Relaxed structures: TiAl3

In TiAl3, a fraction x of the Ti atoms was replaced by Nb. Every composition used one cell of 16 atoms with 4 of these sites, and the atoms and the lattice relaxed.

TiAl3 (Pm-3m), relaxed in r2SCAN (VASP):
{"group": "Pm-3m", "cell": {"a": 3.954}, "sites": [["Al", "3c", 0, 0.5, 0.5], ["Ti", "1a", 0, 0, 0]]}

TiAl3 (Pm-3m), relaxed in OFR2 (VASP):
{"group": "Pm-3m", "cell": {"a": 3.943}, "sites": [["Al", "3c", 0, 0.5, 0.5], ["Ti", "1a", 0, 0, 0]]}

Ti3NbAl12 (Im-3m), relaxed in PBEsol (GPAW):
{"group": "Im-3m", "cell": {"a": 7.915}, "sites": [["Al", "24h", 0, 0.2513, 0.2513], ["Nb", "2a", 0, 0, 0], ["Ti", "6b", 0, 0, 0.5]]}

Ti3NbAl12 (Im-3m), relaxed in OFR2 (VASP):
{"group": "Im-3m", "cell": {"a": 7.896}, "sites": [["Al", "24h", 0, 0.2512, 0.2512], ["Nb", "2a", 0, 0, 0], ["Ti", "6b", 0, 0, 0.5]]}

TiNbAl6 (P4/mmm), relaxed in r2SCAN (VASP):
{"group": "P4/mmm", "cell": {"a": 5.611, "c": 3.953}, "sites": [["Al", "2f", 0, 0.5, 0], ["Al", "4k", 0.2528, 0.2528, 0.5], ["Nb", "1a", 0, 0, 0], ["Ti", "1c", 0.5, 0.5, 0]]}

TiNbAl6 (P4/mmm), relaxed in PBEsol (GPAW):
{"group": "P4/mmm", "cell": {"a": 5.608, "c": 3.954}, "sites": [["Al", "2f", 0, 0.5, 0], ["Al", "4k", 0.2528, 0.2528, 0.5], ["Nb", "1a", 0, 0, 0], ["Ti", "1c", 0.5, 0.5, 0]]}

TiNbAl6 (P4/mmm), relaxed in OFR2 (VASP):
{"group": "P4/mmm", "cell": {"a": 5.596, "c": 3.943}, "sites": [["Al", "2f", 0, 0.5, 0], ["Al", "4k", 0.2526, 0.2526, 0.5], ["Nb", "1a", 0, 0, 0], ["Ti", "1c", 0.5, 0.5, 0]]}

TiNb3Al12 (Im-3m), relaxed in PBEsol (GPAW):
{"group": "Im-3m", "cell": {"a": 7.931}, "sites": [["Al", "24h", 0, 0.2485, 0.2485], ["Nb", "6b", 0, 0, 0.5], ["Ti", "2a", 0, 0, 0]]}

TiNb3Al12 (Im-3m), relaxed in OFR2 (VASP):
{"group": "Im-3m", "cell": {"a": 7.912}, "sites": [["Al", "24h", 0, 0.2486, 0.2486], ["Nb", "6b", 0, 0, 0.5], ["Ti", "2a", 0, 0, 0]]}

NbAl3 (Pm-3m), relaxed in OFR2 (VASP):
{"group": "Pm-3m", "cell": {"a": 3.959}, "sites": [["Al", "3c", 0, 0.5, 0.5], ["Nb", "1a", 0, 0, 0]]}
